Relaxed structures from a DFT study of Bi substituting for Al at the Σ5 (210)[001] symmetric tilt grain boundary in fcc Al; one Bi atom per 0.18 nm² of boundary, pulled along its normal at 0 K with the lateral lattice held, 32-site bicrystal 4.0 Å across at its narrowest with boundaries 15 Å apart

They can include metastable forms, forms that only their symmetry keeps from distorting, and reference structures, such as a clean host or a free molecule. Many lattices were held, and may come from another functional. Learned potentials proposed many of the starting structures, and made any amorphous part.

A periodic cell (32 Al atoms), relaxed in r2SCAN with the lattice held, which leaves a compressive stress of 0.2 GPa along z:
32
Lattice="3.9887 0 0 -1.9943 4.4595 0 0 0 29.5203" pbc="T T T"
Al 1.989 0.939 0.007
Al 1.992 3.586 1.275
Al -0.002 1.792 1.964
Al 1.994 0.028 2.902
Al 1.993 2.67 3.841
Al 0 0.905 4.695
Al 0 3.581 5.595
Al 1.995 1.787 6.493
Al 0 0.004 7.387
Al 0 2.679 8.281
Al 1.995 0.885 9.179
Al 1.995 3.562 10.08
Al 0.002 1.797 10.933
Al 0.001 4.439 11.873
Al 1.996 2.675 12.81
Al 0.003 0.881 13.5
Al 0.003 3.525 14.767
Al -0.004 0.872 16.036
Al 1.992 2.667 16.724
Al -0.005 4.432 17.663
Al -0.003 1.79 18.601
Al 1.99 3.556 19.455
Al 1.989 0.88 20.355
Al -0.005 2.675 21.253
Al 3.984 0 22.147
Al 1.991 1.784 23.042
Al -0.004 3.578 23.939
Al -0.004 0.903 24.84
Al 1.989 2.669 25.694
Al 1.99 0.028 26.632
Al -0.005 1.792 27.57
Al 1.989 3.587 28.259

A periodic cell (32 Al atoms), relaxed in r2SCAN with the lattice held, which leaves a tensile stress of 3.2 GPa along z:
32
Lattice="3.9887 0 0 -1.9943 4.4595 0 0 0 30.4059" pbc="T T T"
Al 1.985 0.942 0.008
Al 1.984 3.572 1.305
Al -0.009 1.769 2.068
Al 1.986 0.003 3.013
Al 1.987 2.661 3.962
Al -0.006 0.893 4.854
Al -0.005 3.571 5.77
Al 1.991 1.784 6.686
Al 3.985 0 7.608
Al -0.004 2.675 8.53
Al 1.992 0.887 9.447
Al 1.994 3.565 10.363
Al 0 1.798 11.253
Al 0.002 4.457 12.203
Al 1.997 2.69 13.149
Al 0.003 0.887 13.911
Al 0.002 3.516 15.208
Al 0.004 0.884 16.508
Al 1.997 2.688 17.27
Al 0.004 4.454 18.216
Al 0.003 1.795 19.166
Al 1.997 3.563 20.058
Al 1.995 0.886 20.973
Al 0 2.673 21.889
Al -1.993 4.457 22.811
Al 1.996 1.781 23.734
Al 0.001 3.568 24.649
Al -0.001 0.891 25.565
Al 1.993 2.659 26.457
Al 1.993 0 27.406
Al -0.003 1.766 28.352
Al 1.991 3.57 29.114

A periodic cell (32 Al atoms), relaxed in r2SCAN with the lattice held, which leaves a tensile stress of 6.1 GPa along z:
32
Lattice="3.9887 0 0 -1.9943 4.4595 0 0 0 31.2915" pbc="T T T"
Al 1.988 0.971 0.007
Al 1.987 3.588 1.336
Al -0.006 1.775 2.168
Al 1.988 0.003 3.125
Al 1.99 2.672 4.085
Al -0.004 0.902 5.012
Al -0.002 3.579 5.943
Al 1.993 1.792 6.879
Al -0.001 0.006 7.827
Al 0 2.679 8.775
Al 1.994 0.893 9.71
Al 1.996 3.571 10.641
Al 0.002 1.801 11.57
Al 1.998 0.011 12.529
Al 1.999 2.697 13.487
Al 0.006 0.884 14.318
Al 0.006 3.5 15.656
Al 0.006 0.884 16.983
Al 2 2.696 17.815
Al 1.999 0.01 18.771
Al 0.003 1.8 19.731
Al 1.997 3.57 20.659
Al 1.995 0.893 21.589
Al 0 2.679 22.525
Al 0 0.006 23.473
Al 1.994 1.792 24.421
Al -0.001 3.579 25.356
Al -0.003 0.901 26.287
Al 1.991 2.671 27.215
Al 1.99 0.002 28.174
Al -0.005 1.775 29.132
Al 1.988 3.588 29.963

A periodic cell (32 Al atoms), relaxed in r2SCAN with the lattice held, which leaves a tensile stress of 8.3 GPa along z:
32
Lattice="3.9887 0 0 -1.9943 4.4595 0 0 0 32.1771" pbc="T T T"
Al 1.99 3.618 1.367
Al -0.004 1.793 2.258
Al 1.991 0.007 3.238
Al 1.993 2.677 4.211
Al -0.001 0.905 5.175
Al 0.001 3.582 6.124
Al 1.995 1.793 7.077
Al 0.001 0.004 8.047
Al 0.002 2.674 9.017
Al 1.997 0.886 9.972
Al 1.998 3.562 10.921
Al 0.004 1.789 11.884
Al 2.001 0.001 12.859
Al 2.002 2.675 13.836
Al 0.008 0.852 14.727
Al 0.008 3.457 16.085
Al 0.007 0.857 17.455
Al 2 2.681 18.345
Al 1.999 0.008 19.324
Al 0.003 1.796 20.298
Al 1.997 3.57 21.262
Al 1.996 0.893 22.211
Al 0.001 2.682 23.165
Al 0.001 0.012 24.136
Al 1.995 1.801 25.105
Al 0 3.59 26.06
Al -0.001 0.913 27.009
Al 1.994 2.687 27.972
Al 1.992 0.015 28.947
Al -0.003 1.801 29.925
Al 1.991 3.624 30.816
Al 1.991 1.019 32.17

A periodic cell (32 Al atoms), relaxed in r2SCAN with the lattice held, which leaves a tensile stress of 9.4 GPa along z:
32
Lattice="3.9887 0 0 -1.9943 4.4595 0 0 0 33.0627" pbc="T T T"
Al 1.993 3.672 1.393
Al 0 1.833 2.34
Al 1.995 0.026 3.347
Al 1.997 2.691 4.341
Al 0.003 0.909 5.341
Al 0.003 3.582 6.312
Al 1.999 1.791 7.282
Al -1.989 4.459 8.266
Al 0.005 2.666 9.25
Al 2.001 0.875 10.221
Al 2 3.548 11.191
Al 0.006 1.765 12.19
Al 0.008 4.431 13.187
Al 2.003 2.625 14.191
Al 0.009 0.788 15.137
Al 0.004 3.377 16.504
Al 0.01 0.799 17.922
Al 2.004 2.638 18.869
Al 0.01 4.447 19.88
Al 0.008 1.782 20.872
Al 2.002 3.563 21.874
Al 2.002 0.89 22.845
Al 0.006 2.68 23.814
Al 0.006 0.013 24.798
Al 2 1.805 25.783
Al 0.004 3.595 26.754
Al 0.005 0.921 27.723
Al 1.998 2.703 28.722
Al 1.996 0.037 29.719
Al 0.001 1.844 30.725
Al 1.994 3.681 31.671
Al 1.992 1.092 33.051

A periodic cell (32 Al atoms), relaxed in r2SCAN with the lattice held, which leaves a tensile stress of 10.3 GPa along z:
32
Lattice="3.9887 0 0 -1.9943 4.4595 0 0 0 33.9483" pbc="T T T"
Al 1.993 3.723 1.416
Al 0.001 1.872 2.423
Al 1.996 0.047 3.455
Al 1.996 2.706 4.467
Al 0.002 0.917 5.499
Al 0.001 3.586 6.493
Al 1.997 1.794 7.483
Al 0.004 0.002 8.482
Al 0.005 2.67 9.481
Al 2.002 0.879 10.471
Al 2.002 3.547 11.465
Al 0.008 1.757 12.497
Al 0.008 4.416 13.51
Al 2.002 2.591 14.543
Al 0.007 0.741 15.549
Al -0.001 3.315 16.97
Al 0.008 0.743 18.389
Al 2.002 2.594 19.395
Al 0.008 4.419 20.426
Al 0.007 1.761 21.442
Al 2.001 3.553 22.472
Al 2.002 0.884 23.467
Al 0.006 2.677 24.458
Al 0.005 0.01 25.457
Al 1.999 1.802 26.456
Al 0.003 3.593 27.447
Al 0.003 0.925 28.439
Al 1.997 2.717 29.47
Al 1.997 0.058 30.487
Al 0.002 1.882 31.516
Al 1.994 3.731 32.521
Al 1.986 1.156 33.922

A periodic cell (32 Al atoms), relaxed in r2SCAN with the lattice held, which leaves a tensile stress of 10.6 GPa along z:
32
Lattice="3.9887 0 0 -1.9943 4.4595 0 0 0 34.3911" pbc="T T T"
Al 1.996 3.747 1.43
Al 0.002 1.893 2.466
Al 1.997 0.061 3.51
Al 1.996 2.719 4.53
Al 0.002 0.925 5.576
Al 0.002 3.591 6.582
Al 1.998 1.799 7.588
Al 0.004 0.006 8.593
Al 0.004 2.674 9.601
Al 2.001 0.881 10.604
Al 2 3.547 11.613
Al 0.005 1.753 12.654
Al 0.005 4.411 13.679
Al 1.998 2.58 14.718
Al 0.003 0.725 15.756
Al -0.002 3.294 17.204
Al -0.002 0.72 18.626
Al 1.993 2.575 19.664
Al -0.002 4.406 20.7
Al 0 1.748 21.726
Al 1.993 3.544 22.769
Al 1.994 0.877 23.778
Al -0.002 2.671 24.778
Al 3.986 0.004 25.789
Al 1.991 1.797 26.791
Al -0.005 3.59 27.801
Al -0.004 0.925 28.804
Al 1.991 2.72 29.85
Al 1.992 0.063 30.873
Al -0.002 1.895 31.916
Al 1.991 3.75 32.95
Al 1.994 1.179 34.377

A periodic cell (32 Al atoms), relaxed in r2SCAN with the lattice held, which leaves a tensile stress of 10.8 GPa along z:
32
Lattice="3.9887 0 0 -1.9943 4.4595 0 0 0 34.6125" pbc="T T T"
Al 1.994 3.766 1.435
Al 0.001 1.908 2.489
Al 1.996 0.074 3.532
Al 1.994 2.729 4.562
Al 0 0.932 5.61
Al -0.001 3.596 6.627
Al 1.995 1.801 7.635
Al 0.001 0.007 8.65
Al 0.002 2.671 9.663
Al 1.998 0.876 10.673
Al 1.997 3.541 11.688
Al 0.002 1.745 12.736
Al 0.001 4.401 13.765
Al 1.993 2.567 14.806
Al 0.002 0.709 15.86
Al 0.003 3.283 17.302
Al -0.001 0.711 18.741
Al 1.994 2.569 19.795
Al 0 4.403 20.836
Al 0.001 1.747 21.867
Al 1.995 3.544 22.913
Al 1.996 0.879 23.933
Al 0 2.674 24.939
Al -0.001 0.008 25.955
Al 1.994 1.803 26.966
Al -0.002 3.598 27.98
Al -0.001 0.934 28.992
Al 1.994 2.73 30.044
Al 1.995 0.075 31.07
Al 0 1.909 32.118
Al 1.995 3.766 33.166
Al 1.988 1.193 34.605

A periodic cell (32 Al atoms), relaxed in PBEsol with the lattice held, which leaves a tensile stress of 0.1 GPa along z:
32
Lattice="4.0162 0 0 -2.0081 4.4903 0 0 0 29.7243" pbc="T T T"
Al 2.003 0.918 -0.002
Al 1.998 3.596 1.275
Al -0.008 1.795 1.934
Al 1.999 0.021 2.911
Al 2 2.679 3.854
Al -0.008 0.906 4.713
Al -0.007 3.6 5.622
Al 2.002 1.795 6.528
Al 4.01 0.001 7.43
Al -0.007 2.695 8.33
Al 2.002 0.89 9.237
Al 2.003 3.584 10.146
Al -0.005 1.812 11.005
Al -0.006 4.469 11.949
Al 2.005 2.695 12.925
Al -0.004 0.894 13.585
Al 0.001 3.568 14.861
Al 0.002 0.889 16.136
Al 2.009 2.69 16.796
Al 0.001 4.464 17.773
Al 0.002 1.805 18.715
Al 2.009 3.578 19.574
Al 2.01 0.884 20.484
Al 0.002 2.69 21.391
Al 2.01 4.484 22.291
Al 2.011 1.789 23.192
Al 0.003 3.594 24.099
Al 0.002 0.9 25.008
Al 2.01 2.673 25.867
Al 2.012 0.015 26.811
Al 0.002 1.789 27.786
Al 2.012 3.59 28.446

A periodic cell (32 Al atoms), relaxed in PBEsol with the lattice held, which leaves a tensile stress of 3.1 GPa along z:
32
Lattice="4.0162 0 0 -2.0081 4.4903 0 0 0 30.616" pbc="T T T"
Al 1.99 3.591 1.305
Al -0.016 1.781 2.032
Al 1.993 0.006 3.019
Al 1.994 2.68 3.972
Al -0.013 0.905 4.872
Al -0.011 3.596 5.796
Al 1.998 1.797 6.723
Al 4.006 0.001 7.652
Al -0.009 2.696 8.581
Al 2 0.895 9.508
Al 2.002 3.588 10.432
Al -0.006 1.813 11.331
Al -0.004 4.486 12.286
Al 2.004 2.711 13.272
Al -0.002 0.9 14.001
Al -0.005 3.557 15.307
Al -0.007 0.898 16.612
Al 2 2.708 17.342
Al -0.009 4.483 18.328
Al -0.008 1.81 19.282
Al 2 3.586 20.18
Al 2 0.892 21.105
Al -0.009 2.691 22.032
Al 2 4.487 22.961
Al 2.001 1.794 23.89
Al -0.008 3.594 24.816
Al -0.009 0.899 25.741
Al 2 2.675 26.64
Al 2 0.001 27.595
Al -0.008 1.776 28.58
Al 2 3.585 29.31
Al 1.995 0.928 30.613

A periodic cell (32 Al atoms), relaxed in PBEsol with the lattice held, which leaves a tensile stress of 5.5 GPa along z:
32
Lattice="4.0162 0 0 -2.0081 4.4903 0 0 0 31.5077" pbc="T T T"
Al 1.992 0.951 0.002
Al 1.991 3.598 1.337
Al -0.016 1.78 2.132
Al -0.016 4.489 3.129
Al 1.994 2.682 4.095
Al -0.013 0.903 5.033
Al -0.012 3.598 5.973
Al 1.997 1.8 6.923
Al 4.006 0.002 7.879
Al -0.01 2.695 8.837
Al 1.999 0.896 9.784
Al 2 3.591 10.727
Al -0.007 1.812 11.662
Al 2.002 0.005 12.63
Al 2.003 2.714 13.626
Al -0.004 0.896 14.42
Al -0.006 3.535 15.756
Al -0.007 0.883 17.09
Al 2 2.701 17.883
Al -0.008 4.481 18.882
Al -0.01 1.799 19.847
Al 2 3.578 20.785
Al 1.996 0.885 21.725
Al -0.011 2.684 22.675
Al 1.997 4.482 23.631
Al 1.997 1.791 24.589
Al -0.011 3.591 25.537
Al -0.014 0.897 26.478
Al 1.995 2.676 27.415
Al -0.015 4.483 28.381
Al -0.015 1.776 29.379
Al 1.992 3.595 30.173

A periodic cell (32 Al atoms), relaxed in PBEsol with the lattice held, which leaves a tensile stress of 7.5 GPa along z:
32
Lattice="4.0162 0 0 -2.0081 4.4903 0 0 0 32.3994" pbc="T T T"
Al 1.989 3.625 1.358
Al -0.019 1.797 2.209
Al 1.99 0.002 3.226
Al 1.992 2.687 4.207
Al -0.016 0.904 5.183
Al -0.015 3.597 6.143
Al 1.994 1.796 7.113
Al 1.994 4.484 8.095
Al -0.013 2.682 9.076
Al 1.995 0.881 10.047
Al 1.997 3.574 11.006
Al -0.011 1.791 11.983
Al -0.009 4.475 12.964
Al 1.999 2.681 13.982
Al -0.008 0.852 14.831
Al -0.007 3.483 16.196
Al -0.007 0.854 17.558
Al 2.001 2.682 18.409
Al -0.008 4.477 19.425
Al -0.009 1.792 20.407
Al 1.999 3.575 21.383
Al 1.998 0.882 22.343
Al -0.01 2.683 23.313
Al 1.997 4.485 24.294
Al 1.998 1.797 25.276
Al -0.011 3.597 26.246
Al -0.012 0.904 27.206
Al 1.996 2.687 28.182
Al 1.995 0.002 29.163
Al -0.015 1.796 30.18
Al 1.992 3.624 31.031
Al 1.989 0.995 32.394

A periodic cell (32 Al atoms), relaxed in PBEsol with the lattice held, which leaves a tensile stress of 8.4 GPa along z:
32
Lattice="4.0162 0 0 -2.0081 4.4903 0 0 0 33.2912" pbc="T T T"
Al 1.994 3.679 1.377
Al -0.012 1.839 2.28
Al 1.998 0.025 3.323
Al 1.999 2.705 4.326
Al -0.008 0.911 5.341
Al -0.009 3.6 6.326
Al 2.001 1.797 7.315
Al 2.002 4.483 8.315
Al -0.006 2.679 9.314
Al 2.003 0.876 10.304
Al 2.003 3.566 11.287
Al -0.005 1.772 12.302
Al -0.004 4.452 13.306
Al 2.005 2.639 14.348
Al -0.002 0.8 15.251
Al -0.003 3.416 16.64
Al -0.003 0.801 18.024
Al 2.004 2.641 18.93
Al -0.005 4.454 19.967
Al -0.007 1.774 20.973
Al 2.001 3.568 21.987
Al 2 0.879 22.972
Al -0.01 2.683 23.959
Al 1.997 4.488 24.961
Al 1.997 1.803 25.958
Al -0.012 3.606 26.949
Al -0.012 0.918 27.932
Al 1.995 2.711 28.946
Al 1.994 0.031 29.951
Al -0.015 1.845 30.991
Al 1.991 3.684 31.894
Al 1.992 1.066 33.273

A periodic cell (32 Al atoms), relaxed in PBEsol with the lattice held, which leaves a tensile stress of 9.1 GPa along z:
32
Lattice="4.0162 0 0 -2.0081 4.4903 0 0 0 34.1829" pbc="T T T"
Al 1.995 3.716 1.393
Al -0.012 1.87 2.348
Al 1.998 0.043 3.405
Al 1.998 2.719 4.433
Al -0.009 0.917 5.48
Al -0.009 3.603 6.493
Al 2.001 1.799 7.506
Al 2.003 4.485 8.53
Al -0.004 2.68 9.547
Al 2.007 0.876 10.567
Al 2.006 3.56 11.577
Al -0.001 1.756 12.629
Al -0.001 4.43 13.656
Al 2.008 2.603 14.716
Al 0 0.755 15.67
Al -0.003 3.364 17.075
Al -0.002 0.755 18.486
Al 2.006 2.602 19.438
Al -0.004 4.429 20.499
Al -0.004 1.755 21.526
Al 2.004 3.557 22.577
Al 2.005 0.872 23.586
Al -0.005 2.676 24.605
Al 2.001 4.481 25.624
Al 2 1.796 26.645
Al -0.01 3.6 27.662
Al -0.009 0.915 28.673
Al 1.999 2.718 29.72
Al 1.998 0.043 30.749
Al -0.011 1.869 31.808
Al 1.996 3.716 32.761
Al 1.995 1.107 34.166

A periodic cell (32 Al atoms), relaxed in PBEsol with the lattice held, which leaves a tensile stress of 9.8 GPa along z:
32
Lattice="4.0162 0 0 -2.0081 4.4903 0 0 0 35.0746" pbc="T T T"
Al 2.004 1.15 -0.003
Al 2.002 3.765 1.408
Al -0.007 1.913 2.408
Al 2.003 0.078 3.481
Al 2.001 2.748 4.531
Al -0.008 0.936 5.61
Al -0.011 3.615 6.653
Al 1.998 1.803 7.703
Al 1.998 4.484 8.751
Al -0.01 2.674 9.797
Al 1.998 0.862 10.847
Al 1.996 3.541 11.891
Al -0.012 1.729 12.973
Al -0.014 4.399 14.019
Al 1.995 2.563 15.096
Al -0.014 0.71 16.097
Al -0.013 3.317 17.539
Al -0.012 0.705 18.952
Al 1.996 2.557 19.952
Al -0.013 4.392 21.025
Al -0.012 1.721 22.073
Al 1.997 3.533 23.154
Al 1.999 0.855 24.195
Al -0.01 2.667 25.246
Al 1.999 4.476 26.292
Al 1.998 1.796 27.336
Al -0.011 3.607 28.386
Al -0.009 0.927 29.427
Al 1.999 2.739 30.508
Al 2 0.068 31.553
Al -0.009 1.904 32.628
Al 2 3.756 33.629

A periodic cell (32 Al atoms), relaxed in PBEsol with the lattice held, which leaves a tensile stress of 10.2 GPa along z:
32
Lattice="4.0162 0 0 -2.0081 4.4903 0 0 0 35.9664" pbc="T T T"
Al 1.99 3.826 1.43
Al -0.019 1.966 2.479
Al 1.991 0.12 3.568
Al 1.99 2.781 4.642
Al -0.016 0.958 5.747
Al -0.015 3.628 6.827
Al 1.994 1.808 7.904
Al 1.995 4.482 8.974
Al -0.012 2.667 10.043
Al 1.998 0.846 11.122
Al 1.998 3.514 12.202
Al -0.007 1.692 13.31
Al -0.008 4.353 14.378
Al 2.003 2.506 15.471
Al -0.01 0.645 16.522
Al -0.016 3.253 17.997
Al -0.014 0.634 19.412
Al 1.998 2.494 20.459
Al -0.011 4.34 21.548
Al -0.01 1.68 22.623
Al 1.996 3.504 23.732
Al 1.996 0.836 24.809
Al -0.012 2.657 25.891
Al 1.996 4.473 26.957
Al 1.996 1.798 28.031
Al -0.013 3.62 29.105
Al -0.013 0.951 30.187
Al 1.994 2.774 31.294
Al 1.995 0.113 32.368
Al -0.013 1.96 33.456
Al 1.996 3.821 34.507
Al 1.992 1.21 35.96

A periodic cell (32 Al atoms), relaxed in PBEsol with the lattice held, which leaves a tensile stress of 10.8 GPa along z:
32
Lattice="4.0162 0 0 -2.0081 4.4903 0 0 0 36.8581" pbc="T T T"
Al 1.972 1.263 0.013
Al 1.975 3.884 1.449
Al -0.037 2.015 2.553
Al 1.975 0.159 3.655
Al 1.975 2.812 4.755
Al -0.029 0.978 5.883
Al -0.025 3.636 7.004
Al 1.985 1.807 8.104
Al 1.987 4.477 9.196
Al -0.02 2.654 10.28
Al 1.992 0.825 11.391
Al 1.996 3.484 12.503
Al -0.007 1.655 13.633
Al -0.006 4.309 14.723
Al 2.007 2.453 15.831
Al -0.004 0.581 16.953
Al 0.005 3.199 18.461
Al 0.004 0.576 19.888
Al 2.013 2.445 20.992
Al 0.004 4.3 22.093
Al 0.003 1.646 23.192
Al 2.008 3.479 24.321
Al 2.003 0.823 25.435
Al -0.008 2.654 26.541
Al 2 4.476 27.631
Al 1.997 1.808 28.72
Al -0.014 3.637 29.824
Al -0.017 0.977 30.936
Al 1.989 2.807 32.063
Al 1.984 0.153 33.153
Al -0.027 2.01 34.263
Al 1.982 3.88 35.374

A periodic cell (32 Al atoms), relaxed in PBEsol with the lattice held, which leaves a tensile stress of 11.0 GPa along z:
32
Lattice="4.0162 0 0 -2.0081 4.4903 0 0 0 37.7498" pbc="T T T"
Al 1.967 1.339 -0.002
Al 1.976 3.96 1.47
Al -0.036 2.083 2.624
Al 1.971 0.221 3.743
Al 1.972 2.863 4.854
Al -0.031 1.019 6.012
Al -0.021 3.662 7.166
Al 1.992 1.819 8.31
Al 1.995 4.478 9.409
Al -0.011 2.644 10.519
Al 2.003 0.801 11.66
Al 2.013 3.444 12.819
Al 0.009 1.601 13.97
Al 0.009 4.245 15.078
Al 2.015 2.38 16.201
Al 0 0.501 17.38
Al 0.006 3.124 18.92
Al -0.001 0.501 20.352
Al 2.014 2.377 21.499
Al 0.004 4.239 22.611
Al 0.004 1.597 23.732
Al 2.007 3.444 24.889
Al 1.997 0.804 26.052
Al -0.015 2.646 27.19
Al 1.991 4.479 28.3
Al 1.99 1.822 29.403
Al -0.023 3.665 30.547
Al -0.032 1.021 31.7
Al 1.971 2.864 32.851
Al 1.969 0.22 33.961
Al -0.036 2.084 35.084
Al 1.976 3.962 36.248

A periodic cell (32 Al atoms), relaxed in RPBE with the lattice held, which leaves a tensile stress of 0.1 GPa along z:
32
Lattice="4.063 0 0 -2.0315 4.5425 0 0 0 30.0702" pbc="T T T"
Al 2.022 0.942 0.004
Al 2.022 3.642 1.295
Al -0.009 1.816 1.969
Al 2.024 0.02 2.952
Al 2.024 2.71 3.906
Al -0.006 0.916 4.776
Al -0.006 3.64 5.693
Al 2.026 1.813 6.611
Al 2.027 4.539 7.522
Al -0.006 2.723 8.432
Al 2.026 0.896 9.349
Al 2.027 3.619 10.267
Al -0.004 1.827 11.137
Al -0.005 4.516 12.092
Al 2.028 2.721 13.074
Al -0.003 0.894 13.748
Al -0.001 3.591 15.04
Al -0.002 0.898 16.329
Al 2.029 2.724 17.005
Al -0.003 4.518 17.985
Al -0.001 1.827 18.942
Al 2.03 3.619 19.81
Al 2.029 0.894 20.727
Al -0.002 2.72 21.645
Al 2.031 4.536 22.556
Al 2.031 1.807 23.467
Al -0.001 3.635 24.384
Al -0.001 0.908 25.301
Al 2.029 2.7 26.17
Al 2.03 0.01 27.126
Al -0.003 1.804 28.106
Al 2.029 3.63 28.782

A periodic cell (32 Al atoms), relaxed in RPBE with the lattice held, which leaves a tensile stress of 2.7 GPa along z:
32
Lattice="4.063 0 0 -2.0315 4.5425 0 0 0 30.9723" pbc="T T T"
Al 2.022 0.955 0.004
Al 2.023 3.639 1.325
Al -0.008 1.804 2.068
Al 2.024 0.006 3.061
Al 2.024 2.709 4.025
Al -0.008 0.912 4.936
Al -0.007 3.638 5.869
Al 2.024 1.814 6.806
Al 2.024 4.538 7.746
Al -0.008 2.72 8.686
Al 2.023 0.897 9.623
Al 2.025 3.62 10.556
Al -0.008 1.823 11.467
Al -0.008 4.528 12.432
Al 2.024 2.729 13.423
Al -0.007 0.894 14.169
Al -0.003 3.572 15.486
Al 0.002 0.896 16.811
Al 2.033 2.731 17.555
Al 0.001 4.529 18.548
Al 0 1.823 19.513
Al 2.032 3.619 20.424
Al 2.029 0.894 21.357
Al -0.003 2.715 22.294
Al 2.029 4.532 23.233
Al 2.029 1.807 24.174
Al -0.003 3.629 25.111
Al -0.006 0.903 26.044
Al 2.026 2.699 26.953
Al -0.007 4.537 27.919
Al -0.008 1.791 28.91
Al 2.023 3.626 29.655

A periodic cell (32 Al atoms), relaxed in RPBE with the lattice held, which leaves a tensile stress of 4.9 GPa along z:
32
Lattice="4.063 0 0 -2.0315 4.5425 0 0 0 31.8744" pbc="T T T"
Al 2.025 0.976 0
Al 2.02 3.641 1.352
Al -0.01 1.797 2.16
Al -0.009 4.535 3.165
Al 2.024 2.705 4.142
Al -0.008 0.907 5.091
Al -0.005 3.63 6.042
Al 2.027 1.808 7
Al 2.028 4.53 7.968
Al -0.003 2.708 8.936
Al 2.028 0.885 9.896
Al 2.031 3.609 10.845
Al -0.002 1.81 11.794
Al 0 4.523 12.772
Al 2.032 2.719 13.776
Al 0.002 0.874 14.585
Al 0.004 3.541 15.93
Al 0.006 0.882 17.288
Al 2.036 2.726 18.096
Al 0.004 4.531 19.103
Al 0.003 1.818 20.08
Al 2.035 3.617 21.029
Al 2.033 0.892 21.978
Al 0.002 2.713 22.937
Al 2.033 4.534 23.905
Al 2.034 1.811 24.873
Al 0.002 3.631 25.834
Al 0 0.907 26.783
Al 2.033 2.707 27.731
Al 0 4.535 28.709
Al -0.002 1.797 29.715
Al 2.03 3.64 30.523

A periodic cell (32 Al atoms), relaxed in RPBE with the lattice held, which leaves a tensile stress of 6.7 GPa along z:
32
Lattice="4.063 0 0 -2.0315 4.5425 0 0 0 32.7765" pbc="T T T"
Al 2.023 1.025 0.002
Al 2.023 3.674 1.381
Al -0.007 1.82 2.248
Al 2.024 0.002 3.27
Al 2.026 2.717 4.264
Al -0.005 0.912 5.251
Al -0.004 3.636 6.221
Al 2.028 1.812 7.201
Al 2.028 4.53 8.195
Al -0.004 2.705 9.188
Al 2.028 0.881 10.168
Al 2.029 3.605 11.137
Al -0.003 1.8 12.124
Al 0 4.516 13.118
Al 2.032 2.697 14.14
Al 0.002 0.843 15.008
Al 0.004 3.496 16.378
Al 0.004 0.849 17.768
Al 2.034 2.704 18.634
Al 0.002 4.523 19.66
Al -0.001 1.808 20.651
Al 2.031 3.611 21.641
Al 2.03 0.887 22.609
Al -0.001 2.71 23.591
Al 2.03 4.535 24.583
Al 2.032 1.816 25.576
Al 0 3.639 26.558
Al -0.001 0.915 27.527
Al 2.03 2.719 28.513
Al 2.029 0.003 29.508
Al -0.004 1.821 30.53
Al 2.027 3.675 31.398

A periodic cell (32 Al atoms), relaxed in RPBE with the lattice held, which leaves a tensile stress of 7.5 GPa along z:
32
Lattice="4.063 0 0 -2.0315 4.5425 0 0 0 33.6786" pbc="T T T"
Al 2.015 3.739 1.401
Al -0.015 1.872 2.321
Al 2.018 0.033 3.37
Al 2.021 2.742 4.386
Al -0.01 0.928 5.412
Al -0.009 3.647 6.405
Al 2.025 1.821 7.406
Al 2.026 4.536 8.418
Al -0.004 2.708 9.43
Al 2.03 0.882 10.43
Al 2.031 3.602 11.422
Al 0.001 1.786 12.45
Al 0.003 4.495 13.466
Al 2.035 2.656 14.514
Al 0.006 0.79 15.433
Al 0.007 3.424 16.84
Al 0.004 0.788 18.24
Al 2.034 2.653 19.159
Al 0.002 4.493 20.208
Al 0 1.785 21.224
Al 2.03 3.601 22.251
Al 2.029 0.882 23.244
Al -0.005 2.708 24.245
Al 2.025 4.536 25.255
Al 2.024 1.822 26.269
Al -0.01 3.649 27.269
Al -0.01 0.931 28.263
Al 2.02 2.748 29.289
Al 2.017 0.039 30.306
Al -0.016 1.879 31.353
Al 2.015 3.744 32.273
Al 2.017 1.105 33.667

A periodic cell (32 Al atoms), relaxed in RPBE with the lattice held, which leaves a tensile stress of 8.2 GPa along z:
32
Lattice="4.063 0 0 -2.0315 4.5425 0 0 0 34.5807" pbc="T T T"
Al 2.012 3.771 1.422
Al -0.019 1.898 2.392
Al 2.011 0.045 3.461
Al 2.012 2.749 4.497
Al -0.018 0.924 5.562
Al -0.018 3.639 6.582
Al 2.016 1.813 7.612
Al 2.017 4.529 8.642
Al -0.013 2.702 9.676
Al 2.021 0.876 10.704
Al 2.021 3.591 11.724
Al -0.009 1.767 12.785
Al -0.009 4.472 13.827
Al 2.024 2.621 14.891
Al -0.007 0.748 15.862
Al -0.003 3.382 17.28
Al 0.002 0.755 18.71
Al 2.033 2.628 19.682
Al 0.001 4.481 20.746
Al 0.001 1.777 21.787
Al 2.032 3.603 22.848
Al 2.033 0.889 23.872
Al -0.001 2.716 24.898
Al 4.061 0.001 25.934
Al 2.028 1.828 26.964
Al -0.006 3.655 27.995
Al -0.005 0.94 29.015
Al 2.026 2.766 30.076
Al 2.026 0.061 31.118
Al -0.008 1.913 32.183
Al 2.022 3.785 33.154
Al 2.021 1.149 34.556

A periodic cell (32 Al atoms), relaxed in RPBE with the lattice held, which leaves a tensile stress of 8.8 GPa along z:
32
Lattice="4.063 0 0 -2.0315 4.5425 0 0 0 35.4828" pbc="T T T"
Al 2.03 3.831 1.438
Al -0.005 1.953 2.46
Al 2.028 0.09 3.538
Al 2.026 2.789 4.601
Al -0.004 0.954 5.692
Al -0.007 3.663 6.747
Al 2.026 1.829 7.807
Al 2.027 4.539 8.866
Al -0.004 2.708 9.922
Al 2.028 0.873 10.982
Al 2.026 3.582 12.037
Al -0.005 1.748 13.128
Al -0.007 4.447 14.188
Al 2.027 2.585 15.269
Al -0.006 0.707 16.289
Al 0 3.339 17.738
Al 0.002 0.705 19.178
Al 2.034 2.584 20.198
Al 0.002 4.446 21.278
Al 0.004 1.747 22.339
Al 2.035 3.582 23.433
Al 2.037 0.875 24.487
Al 0.005 2.71 25.551
Al 0.005 0 26.607
Al 2.036 1.832 27.669
Al 0.004 3.667 28.725
Al 0.006 0.958 29.783
Al 2.039 2.793 30.87
Al 2.04 0.094 31.935
Al 0.008 1.954 33.01
Al 2.041 3.833 34.033
Al 2.039 1.198 35.473
